Relaxed surfaces of Tl2NaCrF6 (Fm-3m)

Miller indices refer to the conventional cell with roughly a = 8.4 Å. A slab's termination, or an adsorbate's site, needn't be the most stable one. Unless it was free, the lattice is the bulk crystal's, which may come from another functional.

A (110) slab (4 Cr, 24 F, 4 Na and 8 Tl atoms, net moment 12 μB), relaxed in r2SCAN+U:
40
Lattice="5.9525 0 0 0 8.4181 0 0 0 26.4669" pbc="T T F"
F 1.427 0 7.564
F 4.525 0 7.564
Tl 2.976 1.865 8.625
Tl 2.976 6.553 8.625
Cr 0 0 8.798
F 0 1.938 8.833
F 0 6.48 8.833
Na 0 4.209 8.925
F 1.404 0 10.156
F 4.548 0 10.156
F 1.62 4.209 10.352
F 4.332 4.209 10.352
F 2.976 2.284 11.694
Cr 2.976 4.209 11.696
F 2.976 6.134 11.694
Na 2.976 0 11.803
Tl 0 2.09 11.761
Tl 0 6.328 11.761
F 1.618 4.209 13.065
F 4.334 4.209 13.065
F 1.358 0 13.402
F 4.594 0 13.402
Tl 2.976 2.119 14.706
Na 0 4.209 14.664
Tl 2.976 6.299 14.706
Cr 0 0 14.771
F 0 1.925 14.773
F 0 6.493 14.773
F 1.356 0 16.115
F 4.596 0 16.115
F 1.572 4.209 16.311
F 4.381 4.209 16.311
Na 2.976 0 17.542
F 2.976 2.271 17.634
F 2.976 6.147 17.634
Cr 2.976 4.209 17.669
Tl 0 2.344 17.842
Tl 0 6.074 17.842
F 1.549 4.209 18.903
F 4.403 4.209 18.903

A (100) slab (3 Cr, 18 F, 3 Na and 6 Tl atoms, net moment 9 μB), relaxed in r2SCAN+U:
30
Lattice="5.9525 0 0 0 5.9525 0 0 0 27.4471" pbc="T T F"
F 0 0 7.592
Tl 2.976 0 7.658
Cr 0 0 9.449
F 1.423 1.324 9.471
F 4.529 1.324 9.471
F 1.423 4.629 9.471
F 4.529 4.629 9.471
Na 2.976 2.976 9.617
F 0 0 11.402
Tl 0 2.976 11.545
Tl 2.976 0 11.651
F 2.976 2.976 11.808
Na 0 0 13.724
F 1.614 1.622 13.724
F 4.339 1.622 13.724
Cr 2.976 2.976 13.724
F 1.614 4.33 13.724
F 4.339 4.33 13.724
F 2.976 2.976 15.639
Tl 2.976 0 15.796
Tl 0 2.976 15.902
F 0 0 16.045
Na 2.976 2.976 17.83
Cr 0 0 17.998
F 1.423 1.324 17.976
F 4.529 1.324 17.976
F 1.423 4.629 17.976
F 4.529 4.629 17.976
Tl 2.976 0 19.789
F 0 0 19.855

A (111) slab (6 Cr, 36 F, 6 Na and 12 Tl atoms, net moment 18 μB), relaxed in r2SCAN+U:
60
Lattice="5.9525 0 0 0 10.31 0 0 0 29.4005" pbc="T T F"
Na 0 3.442 7.734
F 0 1.549 8.69
F 1.621 4.402 8.665
F 4.332 4.402 8.665
Tl 0 7.084 8.673
Tl 2.976 1.432 8.769
F 2.976 6.756 8.813
F 1.363 9.52 8.799
F 4.59 9.52 8.799
Cr 0 0.012 9.837
Cr 2.976 5.145 9.788
F 1.387 0.838 10.908
F 4.566 0.838 10.908
F 2.976 3.522 10.859
F 1.596 5.899 10.931
F 4.357 5.899 10.931
Tl 2.976 8.514 10.88
F 0 8.74 10.95
Tl 0 3.479 11.13
Na 2.976 1.717 12.296
Na 0 6.877 12.276
Tl 2.976 5.189 13.464
Tl 0 10.276 13.49
F 1.356 2.66 13.586
F 4.596 2.66 13.586
F 0 5.008 13.591
F 1.607 7.8 13.604
F 4.346 7.8 13.604
F 2.976 10.174 13.612
Cr 0 3.437 14.7
Cr 2.976 8.592 14.7
F 0 1.865 15.81
F 1.356 4.214 15.814
F 4.596 4.214 15.814
F 2.976 7.01 15.788
F 1.607 9.383 15.797
F 4.346 9.383 15.797
Tl 2.976 1.685 15.937
Tl 0 6.907 15.911
Na 2.976 5.156 17.104
Na 0 10.306 17.124
Tl 0 3.394 18.27
F 1.596 0.975 18.469
F 4.357 0.975 18.469
F 2.976 3.351 18.541
F 1.387 6.036 18.492
F 4.566 6.036 18.492
F 0 8.444 18.45
Tl 2.976 8.669 18.521
Cr 2.976 1.728 19.613
Cr 0 6.861 19.564
F 2.976 0.117 20.587
Tl 2.976 5.441 20.632
F 1.363 7.663 20.602
F 4.59 7.663 20.602
F 1.621 2.471 20.735
F 4.332 2.471 20.735
F 0 5.324 20.711
Tl 0 10.1 20.727
Na 0 3.431 21.666

A (331) slab (6 Cr, 36 F, 6 Na and 12 Tl atoms, net moment 18 μB), relaxed in r2SCAN+U with the first 21 atoms held:
60
Lattice="5.9525 0 0 2.9762 12.9731 0 0 0 27.1219" pbc="T T F"
Na 2.976 0.683 11.63
F 1.617 5.091 11.987
F 4.335 5.091 11.987
Tl 2.976 11.608 12.113
F 5.952 11.43 12.154
Cr 5.952 9.559 12.595
F 5.952 7.688 13.036
Tl 2.976 7.511 13.078
F 1.359 1.054 13.204
F 4.593 1.054 13.204
Na 5.952 5.462 13.561
F 4.593 9.871 13.918
F 7.312 9.871 13.918
Tl 2.976 3.414 14.044
F 5.952 3.236 14.086
Cr 5.952 1.366 14.527
Tl 5.952 12.29 15.009
F 2.976 12.468 14.968
F 1.617 5.833 15.135
F 4.335 5.833 15.135
Na 2.976 10.242 15.492
F 4.414 12.606 7.559
F 7.491 12.606 7.559
Tl 2.976 1.838 8.01
F 5.952 1.736 8.432
Cr 2.976 12.847 8.769
Tl 5.952 11.07 8.895
F 2.976 10.955 9.211
F 1.591 4.474 9.398
F 4.361 4.474 9.398
Na 2.976 8.872 9.876
Tl 5.952 6.417 9.961
F 1.39 0.14 10.118
F 4.562 0.14 10.118
F 2.976 6.673 10.269
Cr 2.976 4.768 10.651
Tl 5.952 2.705 10.81
F 2.976 2.906 11.135
F 4.576 9.211 11.333
F 7.329 9.211 11.333
Tl 5.952 8.272 15.758
F 1.328 1.698 15.889
F 4.624 1.698 15.889
F 2.976 8.005 16.147
Cr 2.976 6.117 16.496
Tl 5.952 4.175 16.662
F 2.976 4.221 16.882
F 4.537 10.69 17.111
F 7.368 10.69 17.111
Na 2.976 2.03 17.235
F 1.61 6.345 17.805
F 4.343 6.345 17.805
F 5.952 12.907 17.926
Tl 2.976 12.876 17.995
Cr 5.952 11.045 18.417
F 5.952 9.182 18.879
Na 5.952 7.077 18.959
Tl 2.976 9.327 19.012
F 4.522 11.342 19.614
F 7.383 11.342 19.614

A (310) slab (8 Cr, 48 F, 8 Na and 16 Tl atoms, net moment 24 μB), relaxed in r2SCAN+U:
80
Lattice="8.4181 0 0 0 13.3101 0 0 0 25.3527" pbc="T T F"
F 0 6.218 7.529
F 4.209 12.853 7.687
F 1.898 7.997 8.042
F 6.52 7.997 8.042
Tl 2.319 1.415 8.087
Tl 6.099 1.415 8.087
Na 4.209 8.259 8.085
Cr 0 7.959 8.191
F 4.209 3.011 8.513
F 0 9.794 8.666
F 0 3.257 8.826
F 4.209 10.259 8.849
Tl 2.035 5.2 9.212
Tl 6.383 5.2 9.212
Na 0 11.91 9.428
Cr 4.209 12.071 9.408
F 2.279 12.115 9.462
F 6.139 12.115 9.462
F 0 7.357 9.934
F 0 0.806 10.029
F 4.209 0.569 10.088
F 4.209 7.261 10.079
Cr 0 2.631 10.618
F 1.925 2.628 10.598
F 6.493 2.628 10.598
Na 4.209 2.698 10.745
Tl 2.137 9.399 10.679
Tl 6.281 9.399 10.679
F 0 4.486 11.171
F 4.209 11.422 11.241
F 4.209 4.844 11.3
F 0 11.255 11.614
F 2.286 6.641 11.903
F 6.132 6.641 11.903
Cr 4.209 6.659 11.906
Na 0 6.652 12.028
Tl 2.101 13.299 12.04
Tl 6.317 13.299 12.04
F 0 2.049 12.454
F 4.209 8.484 12.522
F 0 8.82 12.83
F 4.209 1.944 12.899
Tl 2.108 4.004 13.312
Tl 6.31 4.004 13.312
Na 4.209 10.651 13.325
Cr 0 10.644 13.447
F 1.923 10.662 13.45
F 6.495 10.662 13.45
F 4.209 6.049 13.738
F 0 5.881 14.112
F 0 12.459 14.053
F 4.209 12.817 14.182
Na 0 1.295 14.608
Cr 4.209 1.362 14.735
Tl 2.072 7.904 14.674
Tl 6.346 7.904 14.674
F 2.284 1.365 14.755
F 6.134 1.365 14.755
F 4.209 3.187 15.324
F 0 3.424 15.265
F 0 10.042 15.274
F 4.209 9.946 15.418
Cr 0 5.232 15.945
F 1.93 5.188 15.89
F 6.488 5.188 15.89
Na 4.209 5.393 15.925
Tl 2.174 12.103 16.141
Tl 6.244 12.103 16.141
F 4.209 0.736 16.527
F 0 7.044 16.504
F 4.209 7.509 16.687
F 0 0.982 16.84
Cr 4.209 9.344 17.162
Tl 1.89 2.578 17.265
Tl 6.528 2.578 17.265
Na 0 9.045 17.268
F 2.311 9.307 17.31
F 6.107 9.307 17.31
F 0 4.45 17.666
F 4.209 11.085 17.823

A (531) slab (8 Cr, 48 F, 8 Na and 16 Tl atoms, net moment 24 μB), relaxed in r2SCAN+U with the first 33 atoms held:
80
Lattice="10.31 0 0 -1.7183 10.1658 0 0 0 28.0293" pbc="T T F"
F 5.94 7.179 11.679
Cr 0 5.228 11.88
F 4.37 3.277 12.082
F 9.525 3.504 12.205
Tl 8.592 8.423 12.236
F 3.586 8.373 12.329
Na 8.592 1.452 12.592
Tl 6.873 4.647 12.947
F 1.569 4.698 12.855
F 5.94 9.566 12.978
F 0.785 9.793 13.102
Cr 5.155 7.842 13.303
F -0.785 5.891 13.505
F 4.37 6.118 13.628
Tl 5.155 0.871 13.659
F 0.149 0.821 13.751
Na 3.437 4.066 14.015
F 6.724 7.312 14.278
F 2.503 2.015 14.401
Tl 1.718 7.261 14.37
F 7.658 2.241 14.525
Cr 1.718 0.29 14.726
F 4.37 8.505 14.928
Tl 0 3.485 15.082
F -0.785 8.732 15.051
F 5.304 3.435 15.174
Na 8.592 6.68 15.438
F 1.569 9.926 15.701
F 7.658 4.629 15.824
Tl 6.873 9.875 15.793
F 2.503 4.855 15.947
Cr 6.873 2.905 16.149
F 0.934 0.954 16.351
F -0.985 9.283 7.516
F 8.615 0.395 8.224
Na 1.725 3.373 8.64
Tl -0.157 7.246 8.702
F 0.621 1.599 8.761
F 6.007 1.909 8.89
Cr 8.517 10.022 9.032
Tl 8.406 2.834 9.193
F 7.816 8.225 9.379
F 3.618 3.239 9.53
Na 6.888 6.307 9.953
F -0.191 9.437 10.023
Tl 5.124 9.733 10.029
F 5.977 4.331 10.135
F 0.836 4.549 10.266
Cr 5.161 2.604 10.429
F 9.415 0.534 10.681
F 4.374 0.889 10.786
F 8.801 5.77 10.828
Tl 3.437 5.676 11.067
Na 1.699 9.073 11.276
F 6.776 2.024 11.35
F 0.82 6.941 11.461
Tl 1.689 1.948 11.664
F 6.058 1.174 16.464
F 0.126 6.075 16.458
Na 3.454 9.239 16.785
Tl 5.137 6.089 16.942
F 8.408 2.349 17.147
F 2.412 7.288 17.149
Tl 3.559 2.694 17.382
F 7.822 7.689 17.365
Cr 1.642 5.56 17.539
F 6.044 3.56 17.727
F 0.869 3.814 17.807
F 5.366 8.924 17.973
Na 0 1.85 18.096
Tl 0.007 8.59 18.167
F 3.199 4.995 18.457
F 7.655 10.134 18.673
Tl 8.507 5.292 19.049
F 0.702 6.271 19.015
Cr 6.94 8.341 19.005
F 6.255 6.595 19.207
Tl 7.017 0.963 19.406
F 8.532 7.779 19.863
F 6.102 9.074 20.504
